Relaxed crystal structures

Li3VO4·8H2O (P1), relaxed in r2SCAN+rVV10:
{"group": "P1", "cell": {"a": 5.859, "b": 6.448, "c": 7.229, "alpha": 88.92, "beta": 89.54, "gamma": 88.95}, "sites": [["Li", "1a", 0, 0, 0], ["Li", "1a", 0.0929, 0.6165, 0.4833], ["Li", "1a", 0.5005, 0.1096, 0.7679], ["V", "1a", 0.5861, 0.4913, 0.2692], ["O", "1a", 0.0109, 0.4978, 0.7251], ["O", "1a", 0.0135, 0.9109, 0.4967], ["O", "1a", 0.0862, 0.1641, 0.2063], ["O", "1a", 0.0871, 0.7135, 0.0332], ["O", "1a", 0.1661, 0.1067, 0.7875], ["O", "1a", 0.4222, 0.5956, 0.4433], ["O", "1a", 0.523, 0.6169, 0.0643], ["O", "1a", 0.523, 0.2338, 0.25], ["O", "1a", 0.5633, 0.9733, 0.5354], ["O", "1a", 0.5668, 0.4042, 0.7547], ["O", "1a", 0.6655, -0.0041, 0.9816], ["O", "1a", 0.8719, 0.5117, 0.3106], ["H", "1a", 0.0373, 0.5794, 0.8374], ["H", "1a", 0.0468, 0.9996, 0.3866], ["H", "1a", 0.1147, 0.0334, 0.6757], ["H", "1a", 0.1188, 0.2533, 0.7661], ["H", "1a", 0.2513, 0.1967, 0.2172], ["H", "1a", 0.2521, 0.6789, 0.0523], ["H", "1a", 0.4992, 0.482, 0.6482], ["H", "1a", 0.4996, 0.8379, 0.5005], ["H", "1a", 0.538, 0.486, 0.8683], ["H", "1a", 0.541, 0.0693, 0.4269], ["H", "1a", 0.6116, 0.0846, 0.086], ["H", "1a", 0.6153, 0.8529, 0.0143], ["H", "1a", 0.8461, 0.9268, 0.514], ["H", "1a", 0.8467, 0.4645, 0.7299], ["H", "1a", 1.0018, 0.2916, 0.2442], ["H", "1a", 1.0032, 0.6399, 0.1337]]}

LiClO4·3H2O (P63mc), relaxed in r2SCAN+rVV10:
{"group": "P6_3mc", "cell": {"a": 7.566, "c": 5.254}, "sites": [["Li", "2a", 0, 0, 0.22], ["Cl", "2b", "1/3", "2/3", 0.4932], ["O", "2b", "1/3", "2/3", 0.7675], ["O", "6c", 0.4375, 0.5625, 0.3981], ["O", "6c", 0.1226, 0.8774, 0.9701], ["H", "12d", 0.2693, 0.9347, 0.9639]]}

LiH2PO4 (Pna21), relaxed in r2SCAN+rVV10:
{"group": "Pna2_1", "cell": {"a": 6.208, "b": 7.759, "c": 6.504}, "sites": [["Li", "4a", 0.4985, 0.2591, 0.833], ["P", "4a", 0.2626, 0.4454, 0.1486], ["O", "4a", 0.2454, 0.3064, -0.0108], ["O", "4a", 0.4554, 0.5627, 0.1343], ["O", "4a", 0.047, 0.5573, 0.1532], ["O", "4a", 0.2535, 0.3687, 0.3736], ["H", "4a", -0.0372, 0.5745, 0.026], ["H", "4a", 0.3811, 0.3991, 0.4655]]}

LiH7S4O16 (P-1), relaxed in r2SCAN+rVV10:
{"group": "P-1", "cell": {"a": 4.741, "b": 7.333, "c": 8.594, "alpha": 91.92, "beta": 80.7, "gamma": 89.24}, "sites": [["Li", "1a", 0, 0, 0], ["S", "2i", 0.4251, 0.2505, 0.1419], ["S", "2i", 0.8781, 0.7509, 0.313], ["O", "2i", 0.1846, 0.1333, 0.1735], ["O", "2i", 0.6634, 0.1852, 0.0251], ["O", "2i", 0.5341, 0.2699, 0.306], ["O", "2i", 0.3407, 0.4396, 0.1072], ["O", "2i", 0.7943, 0.8139, 0.1706], ["O", "2i", 0.2058, 0.7709, 0.3022], ["O", "2i", 0.7993, 0.5702, 0.3613], ["O", "2i", 0.7667, 0.8874, 0.4497], ["H", "1e", 0.5, 0.5, 0], ["H", "2i", 0.6437, 0.3838, 0.3167], ["H", "2i", 0.2948, 0.7878, 0.1916], ["H", "2i", 0.6536, 0.8263, 0.5404]]}

LiB(OH)4 (P21), relaxed in r2SCAN+rVV10:
{"group": "P2_1", "cell": {"a": 4.712, "b": 7.268, "c": 4.529, "beta": 88.88}, "sites": [["Li", "2a", 0.1718, 0.876, 0.6971], ["B", "2a", 0.6778, 0.6309, 0.8008], ["O", "2a", 0.4096, 0.7064, 0.9158], ["O", "2a", 0.8268, 0.7601, 0.596], ["O", "2a", 0.8678, 0.5896, 0.048], ["O", "2a", 0.6141, 0.4578, 0.6428], ["H", "2a", 0.4305, 0.7884, 0.0866], ["H", "2a", 0.8376, 0.7078, 0.3968], ["H", "2a", 0.0671, 0.6107, -0.0078], ["H", "2a", 0.4256, 0.4487, 0.5603]]}

LiF·2H2O (I-42d), relaxed in r2SCAN+rVV10:
{"group": "I-42d", "cell": {"a": 5.285, "c": 9.734}, "sites": [["Li", "4a", 0, 0, 0], ["F", "4b", 0, 0, 0.5], ["O", "8d", 0.1541, 0.25, 0.125], ["H", "16e", 0.2742, 0.3557, 0.0713]]}

LiF·2H2O (Pna21), relaxed in r2SCAN+rVV10:
{"group": "Pna2_1", "cell": {"a": 6.24, "b": 7.314, "c": 5.981}, "sites": [["Li", "4a", 0.0597, 0.1265, 0], ["F", "4a", 0.4148, 0.1214, 0.5044], ["O", "4a", 0.0475, 0.0814, 0.3233], ["O", "4a", 0.3653, 0.169, 0.9258], ["H", "4a", 0.1959, 0.088, 0.3836], ["H", "4a", 0.9838, 0.1943, 0.3874], ["H", "4a", 0.3749, 0.1594, 0.7602], ["H", "4a", 0.4438, 0.0573, 0.9726]]}

LiF·3H2O (P6322), relaxed in r2SCAN+rVV10:
{"group": "P6_322", "cell": {"a": 6.289, "c": 5.219}, "sites": [["Li", "2b", 0, 0, 0.25], ["F", "2c", "1/3", "2/3", 0.25], ["O", "6g", 0.2607, 0, 0], ["H", "12i", 0.2905, 0.872, 0.0657]]}

LiF·2H2O (Pna21), relaxed in r2SCAN:
{"group": "Pna2_1", "cell": {"a": 6.284, "b": 7.345, "c": 6.01}, "sites": [["Li", "4a", 0.0605, 0.1265, 0], ["F", "4a", 0.4132, 0.1214, 0.504], ["O", "4a", 0.0476, 0.0822, 0.3241], ["O", "4a", 0.3667, 0.1681, 0.925], ["H", "4a", 0.1948, 0.0889, 0.3843], ["H", "4a", 0.984, 0.1944, 0.3876], ["H", "4a", 0.3756, 0.1586, 0.7603], ["H", "4a", 0.4449, 0.057, 0.9714]]}

LiF·2H2O (P42/m), relaxed in r2SCAN+rVV10:
{"group": "P4_2/m", "cell": {"a": 6.069, "c": 7.708}, "sites": [["Li", "4j", 0.1899, 0.1211, 0], ["F", "4j", 0.8887, 0.1796, 0], ["O", "8k", 0.3314, 0.2319, 0.209], ["H", "8k", 0.2762, 0.1741, 0.3217], ["H", "8k", 0.4899, 0.2512, 0.2287]]}

LiF·2H2O (P41212), relaxed in r2SCAN+rVV10:
{"group": "P4_12_12", "cell": {"a": 7.399, "c": 5.02}, "sites": [["Li", "4a", 0.0935, 0.0935, 0], ["F", "4a", 0.5987, 0.5987, 0], ["O", "8b", 0.1211, 0.3165, 0.7938], ["H", "8b", 0.2227, 0.338, 0.6701], ["H", "8b", 0.008, 0.3436, 0.6948]]}
